Relaxed structures from a DFT study of cleavage through a sheet of interstitial H in the (111) plane of Cu (Fm-3m); 9.04 H per nm² or 1 per 2 primitive cells of the plane, neutral cell, cut between atomic planes 2.06 Å apart

They can include metastable forms, forms that only their symmetry keeps from distorting, and reference structures, such as a clean host or a free molecule. Many lattices were held, and may come from another functional. Learned potentials proposed many of the starting structures, and made any amorphous part.

A slab (14 Cu atoms), relaxed in r2SCAN with the first 2 atoms held:
14
Lattice="2.5267 0 0 0 4.3764 0 0 0 24.9" pbc="T T F"
Cu 1.263 0.729 12.439
Cu 0 2.918 12.439
Cu 1.26 0.744 6.289
Cu 2.523 2.933 6.289
Cu 2.508 1.459 8.334
Cu 1.244 3.647 8.334
Cu 2.519 0.004 10.383
Cu 1.256 2.192 10.383
Cu 0.005 1.458 14.495
Cu 1.268 3.646 14.495
Cu 1.264 2.177 16.544
Cu 0.001 4.365 16.544
Cu 1.26 0.717 18.589
Cu 2.523 2.905 18.589

A slab (14 Cu and 1 H atoms), relaxed in r2SCAN with the first 2 atoms held:
15
Lattice="2.5267 0 0 0 4.3764 0 0 0 24.9" pbc="T T F"
Cu 1.263 0.729 12.439
Cu 0 2.918 12.439
Cu 1.256 0.73 6.294
Cu 2.52 2.915 6.296
Cu 2.52 1.457 8.336
Cu 1.257 3.648 8.337
Cu 1.259 2.185 10.384
Cu 2.522 4.374 10.389
Cu 0.003 1.45 14.5
Cu 1.267 3.654 14.496
Cu 1.269 2.188 16.51
Cu 0.005 4.372 16.592
Cu 0.006 2.897 18.581
Cu 1.269 0.706 18.678
H 0.006 1.446 19.53

A periodic cell of the crystal with a sheet of the guest (14 Cu and 1 H atoms), relaxed in r2SCAN with its height free:
15
Lattice="2.5267 0 0 0 4.3764 0 -1.2634 0.7294 14.7199" pbc="T T T"
Cu -0.004 2.932 1.117
Cu 1.259 0.748 1.245
Cu 1.259 3.651 3.225
Cu -0.004 1.477 3.254
Cu 1.259 2.2 5.307
Cu -0.004 4.383 5.302
Cu 1.259 0.737 7.364
Cu -0.004 2.926 7.366
Cu -0.004 1.466 9.432
Cu 1.259 3.657 9.425
Cu 1.259 2.205 11.491
Cu -0.004 4.383 11.493
Cu 1.259 0.691 13.578
Cu -0.004 2.977 13.6
H -0.004 1.499 14.315

A periodic cell of the crystal with a sheet of the guest (14 Cu and 1 H atoms), relaxed in r2SCAN with its height free:
15
Lattice="2.5267 0 0 0 4.3764 0 -1.2634 0.7294 14.6197" pbc="T T T"
Cu 1.255 0.656 1.112
Cu -0.006 2.89 1.095
Cu -0.001 1.424 3.183
Cu 1.265 3.607 3.175
Cu 1.261 2.154 5.246
Cu -0.003 4.34 5.246
Cu 1.257 0.699 7.306
Cu -0.003 2.887 7.309
Cu -0.005 1.427 9.369
Cu 1.263 3.618 9.37
Cu 1.26 2.162 11.432
Cu -0.002 4.355 11.441
Cu 1.261 0.69 13.518
Cu -0.004 2.924 13.507
H 1.257 2.146 14.614
